Relaxed structures from a DFT study of gaseous SnMe3(NC4H8); name: trimethyl(pyrrolidino)tin

They can include metastable forms and fragments. An ion may have rearranged or come apart. Learned potentials proposed many of the starting structures.

The neutral form of SnMe3(NC4H8) (7 C, 17 H, 1 N and 1 Sn atoms, singlet), relaxed in ωB97X-D3(BJ):
26
pbc="F F F"
Sn 1.343 -0.275 0.351
C 1.05 -0.905 2.373
H 2.009 -1.172 2.841
H 0.588 -0.101 2.964
H 0.391 -1.785 2.41
C 2.52 1.496 0.266
H 2.102 2.269 0.927
H 3.554 1.295 0.582
H 2.537 1.888 -0.761
C 2.129 -1.856 -0.835
H 3.155 -2.106 -0.525
H 2.146 -1.561 -1.895
H 1.509 -2.759 -0.734
C -2.658 -0.098 -1.243
C -2.482 1.365 -0.769
C -1.187 1.34 0.067
N -0.448 0.206 -0.472
C -1.449 -0.84 -0.64
H -3.613 -0.539 -0.916
H -2.627 -0.155 -2.341
H -2.363 2.039 -1.63
H -3.341 1.728 -0.183
H -1.445 1.205 1.142
H -0.603 2.27 -0.018
H -1.072 -1.647 -1.29
H -1.745 -1.303 0.328

The cation of SnMe3(NC4H8) (7 C, 17 H, 1 N and 1 Sn atoms, charge +1, doublet), relaxed in ωB97X-D3(BJ):
26
pbc="F F F"
Sn 1.404 -0.4 0.746
C 0.605 -1.083 2.576
H 1.423 -1.429 3.226
H 0.071 -0.273 3.093
H -0.082 -1.925 2.409
C 2.411 1.452 0.773
H 1.84 2.2 1.342
H 3.39 1.327 1.258
H 2.58 1.818 -0.25
C 2.111 -1.877 -0.585
H 3.07 -2.272 -0.218
H 2.273 -1.451 -1.585
H 1.4 -2.712 -0.653
C -2.637 -0.03 -1.176
C -2.144 1.409 -1.369
C -0.985 1.501 -0.372
N -0.446 0.159 -0.269
C -1.336 -0.792 -0.908
H -3.3 -0.102 -0.3
H -3.181 -0.426 -2.044
H -1.769 1.56 -2.394
H -2.917 2.165 -1.18
H -1.336 1.777 0.644
H -0.181 2.211 -0.625
H -0.838 -1.106 -1.849
H -1.425 -1.7 -0.289

The anion of SnMe3(NC4H8) (7 C, 17 H, 1 N and 1 Sn atoms, charge -1, doublet), relaxed in ωB97X-D3(BJ):
26
pbc="F F F"
Sn 0.926 -0.414 0.929
C 2.171 -1.147 2.696
H 3.233 -1.173 2.386
H 2.057 -0.465 3.555
H 1.852 -2.16 2.995
C 2.127 1.371 0.557
H 1.979 2.136 1.339
H 3.198 1.101 0.547
H 1.86 1.807 -0.419
C 1.738 -1.849 -0.503
H 2.839 -1.87 -0.422
H 1.462 -1.553 -1.528
H 1.366 -2.87 -0.317
C -2.69 0.05 -1.672
C -2.519 1.512 -1.189
C -1.41 1.407 -0.116
N -0.639 0.245 -0.505
C -1.662 -0.731 -0.821
H -3.72 -0.326 -1.537
H -2.444 -0.038 -2.743
H -2.191 2.161 -2.017
H -3.455 1.938 -0.786
H -1.891 1.286 0.887
H -0.776 2.309 -0.062
H -1.236 -1.601 -1.349
H -2.176 -1.123 0.093

The neutral form of SnMe2(NC4H8) (6 C, 14 H, 1 N and 1 Sn atoms, doublet), relaxed in ωB97X-D3(BJ):
22
pbc="F F F"
Sn 1.759 0.252 0.729
C 1.227 1.811 2.121
H 2.121 2.379 2.419
H 0.516 2.494 1.63
H 0.759 1.394 3.024
C 2.627 1.139 -1.034
H 1.895 1.832 -1.478
H 3.537 1.699 -0.772
H 2.889 0.372 -1.776
C -2.357 -0.877 0
C -1.737 -1.175 -1.388
C -0.218 -1.22 -1.127
N -0.048 -0.398 0.063
C -1.145 -0.769 0.946
H -2.909 0.075 -0.021
H -3.061 -1.658 0.326
H -1.977 -0.37 -2.098
H -2.104 -2.118 -1.823
H 0.101 -2.269 -0.954
H 0.376 -0.826 -1.967
H -1.283 -0.019 1.741
H -0.966 -1.749 1.437

The cation of SnMe2(NC4H8) (6 C, 14 H, 1 N and 1 Sn atoms, charge +1, singlet), relaxed in ωB97X-D3(BJ):
22
pbc="F F F"
Sn -0.161 -1.639 -0.317
C 0.106 -2.878 1.353
H 1.179 -2.924 1.592
H -0.432 -2.444 2.209
H -0.266 -3.89 1.146
C -0.608 -2.111 -2.311
H -1.677 -1.916 -2.489
H -0.011 -1.469 -2.975
H -0.393 -3.168 -2.513
C 0.674 2.288 1.078
C -0.203 2.602 -0.136
C -0.094 1.326 -0.971
N 0.034 0.248 0.044
C 0.329 0.83 1.38
H 1.74 2.379 0.814
H 0.482 2.945 1.937
H 0.125 3.49 -0.693
H -1.247 2.763 0.177
H 0.808 1.354 -1.606
H -0.967 1.158 -1.619
H 1.148 0.287 1.877
H -0.566 0.767 2.023

The anion of SnMe2(NC4H8) (6 C, 14 H, 1 N and 1 Sn atoms, charge -1, singlet), relaxed in ωB97X-D3(BJ):
22
pbc="F F F"
Sn 1.663 0.861 1.081
C 2.764 0.783 -0.847
H 3.852 0.853 -0.667
H 2.568 -0.158 -1.391
H 2.472 1.629 -1.493
C 1.909 -1.326 1.476
H 1.796 -1.927 0.556
H 2.918 -1.515 1.886
H 1.175 -1.687 2.219
C -2.62 0.591 0.047
C -2.023 -0.096 -1.206
C -0.54 -0.32 -0.823
N -0.259 0.715 0.147
C -1.416 0.685 1.013
H -2.989 1.6 -0.2
H -3.465 0.027 0.48
H -2.094 0.565 -2.085
H -2.538 -1.04 -1.46
H -0.431 -1.348 -0.397
H 0.14 -0.256 -1.688
H -1.45 1.574 1.666
H -1.429 -0.212 1.685
